Relaxed structures: YIrAl4Si2

In YIrAl4Si2, one Ir atom in 4 was replaced by Ni, Pd or Ag. All runs used one cell of 32 atoms, in which the atoms and the lattice relaxed.

YIrAl4Si2 (P4/mmm), relaxed in PBEsol:
{"group": "P4/mmm", "cell": {"a": 4.15, "c": 8.118}, "sites": [["Al", "4i", 0, 0.5, 0.3309], ["Ir", "1b", 0, 0, 0.5], ["Si", "2h", 0.5, 0.5, 0.1414], ["Y", "1a", 0, 0, 0]]}

Ni substituting for Ir in YIrAl4Si2 (P4/mmm), 1 in 4, relaxed in r2SCAN:
{"group": "I4/mmm", "cell": {"a": 8.304, "c": 16.198}, "sites": [["Al", "16n", 0, 0.244, 0.0823], ["Al", "16n", 0, 0.252, 0.4162], ["Ir", "2b", 0, 0, 0.5], ["Ir", "4c", 0, 0.5, 0], ["Ni", "2a", 0, 0, 0], ["Si", "16m", 0.2474, 0.2474, 0.179], ["Y", "4d", 0, 0.5, 0.25], ["Y", "4e", 0, 0, 0.2659]]}

Ni substituting for Ir in YIrAl4Si2 (P4/mmm), 1 in 4, relaxed in PBEsol:
{"group": "I4/mmm", "cell": {"a": 8.271, "c": 16.156}, "sites": [["Al", "16n", 0, 0.244, 0.0829], ["Al", "16n", 0, 0.2517, 0.4154], ["Ir", "2b", 0, 0, 0.5], ["Ir", "4c", 0, 0.5, 0], ["Ni", "2a", 0, 0, 0], ["Si", "16m", 0.2477, 0.2477, 0.1791], ["Y", "4d", 0, 0.5, 0.25], ["Y", "4e", 0, 0, 0.263]]}

Pd substituting for Ir in YIrAl4Si2 (P4/mmm), 1 in 4, relaxed in r2SCAN:
{"group": "I4/mmm", "cell": {"a": 8.372, "c": 16.143}, "sites": [["Al", "16n", 0, 0.2504, 0.4163], ["Al", "16n", 0, 0.2518, 0.0852], ["Ir", "2b", 0, 0, 0.5], ["Ir", "4c", 0, 0.5, 0], ["Pd", "2a", 0, 0, 0], ["Si", "16m", 0.249, 0.249, 0.1789], ["Y", "4d", 0, 0.5, 0.25], ["Y", "4e", 0, 0, 0.2593]]}

Pd substituting for Ir in YIrAl4Si2 (P4/mmm), 1 in 4, relaxed in PBEsol:
{"group": "I4/mmm", "cell": {"a": 8.339, "c": 16.1}, "sites": [["Al", "16n", 0, 0.2502, 0.4155], ["Al", "16n", 0, 0.2517, 0.0859], ["Ir", "2b", 0, 0, 0.5], ["Ir", "4c", 0, 0.5, 0], ["Pd", "2a", 0, 0, 0], ["Si", "16m", 0.2493, 0.2493, 0.179], ["Y", "4d", 0, 0.5, 0.25], ["Y", "4e", 0, 0, 0.257]]}

Ag substituting for Ir in YIrAl4Si2 (P4/mmm), 1 in 4, relaxed in r2SCAN:
{"group": "I4/mmm", "cell": {"a": 8.435, "c": 16.03}, "sites": [["Ag", "2a", 0, 0, 0], ["Al", "16n", 0, 0.2501, 0.4162], ["Al", "16n", 0, 0.2568, 0.0874], ["Ir", "2b", 0, 0, 0.5], ["Ir", "4c", 0, 0.5, 0], ["Si", "16m", 0.249, 0.249, 0.1786], ["Y", "4d", 0, 0.5, 0.25], ["Y", "4e", 0, 0, 0.2636]]}

Ag substituting for Ir in YIrAl4Si2 (P4/mmm), 1 in 4, relaxed in PBEsol:
{"group": "I4/mmm", "cell": {"a": 8.406, "c": 15.976}, "sites": [["Ag", "2a", 0, 0, 0], ["Al", "16n", 0, 0.2497, 0.4155], ["Al", "16n", 0, 0.2567, 0.088], ["Ir", "2b", 0, 0, 0.5], ["Ir", "4c", 0, 0.5, 0], ["Si", "16m", 0.2496, 0.2496, 0.1786], ["Y", "4d", 0, 0.5, 0.25], ["Y", "4e", 0, 0, 0.26]]}
